Relaxed structures: Fm-3m Rh(110) on Pnnm NiSb2(010)

2 cells of Rh(110) on 1 of NiSb2(010), with [001] along [001]; the film is strained by +1.4% and −3.6% in the plane and +0.5% along its normal. The learned potential PET-MAD placed the film on the substrate, for up to three pairs of terminations. DFT then relaxed up to 6 Å on each side of the interface, with the rest of the substrate held and the rest of the film rigid, and the same atoms of each slab alone.

The interface (Ni4Rh18Sb8), relaxed in r2SCAN+rVV10:
30
Lattice="3.848 0 0 0 5.172 0 0 0 38.4" pbc="T T F"
Sb 3.846 3.718 7.595
Ni 1.922 2.536 8.701
Sb 0 0.966 9.227
Sb 1.923 3.743 10.824
Ni 3.847 0.005 11.669
Sb 1.924 1.45 12.543
Sb 0 4.084 13.921
Ni 1.924 2.627 14.79
Sb 0 1.192 15.675
Sb 1.924 3.835 17.03
Ni 0 5.158 17.899
Sb 1.923 1.649 18.868
Rh 3.847 3.455 20.126
Rh 3.847 0.8 20.322
Rh 1.923 2.152 21.598
Rh 1.923 4.702 21.581
Rh 3.847 0.839 22.922
Rh 3.847 3.424 22.883
Rh 1.923 2.132 24.27
Rh 1.923 4.721 24.262
Rh 3.846 0.839 25.604
Rh 3.846 3.425 25.604
Rh 1.923 2.131 26.901
Rh 1.923 4.718 26.901
Rh 0.002 0.839 28.27
Rh 0.002 3.425 28.27
Rh 1.926 2.129 29.634
Rh 1.926 4.715 29.634
Rh 0.003 0.835 30.848
Rh 0.003 3.421 30.848

The strained slab of Fm-3m Rh(110) alone (Rh18), relaxed in r2SCAN+rVV10:
18
Lattice="3.848 0 0 0 5.172 0 0 0 24" pbc="T T F"
Rh 3.845 0.87 6.741
Rh 3.845 3.456 6.741
Rh 1.921 2.163 7.969
Rh 1.921 4.749 7.969
Rh 3.845 0.87 9.326
Rh 3.845 3.456 9.326
Rh 1.921 2.164 10.677
Rh 1.921 4.75 10.677
Rh 3.844 0.871 12.012
Rh 3.844 3.457 12.012
Rh 1.921 2.163 13.308
Rh 1.921 4.75 13.308
Rh 3.847 0.871 14.678
Rh 3.847 3.457 14.678
Rh 1.924 2.161 16.042
Rh 1.924 4.747 16.042
Rh 0.002 0.867 17.255
Rh 0.002 3.453 17.255
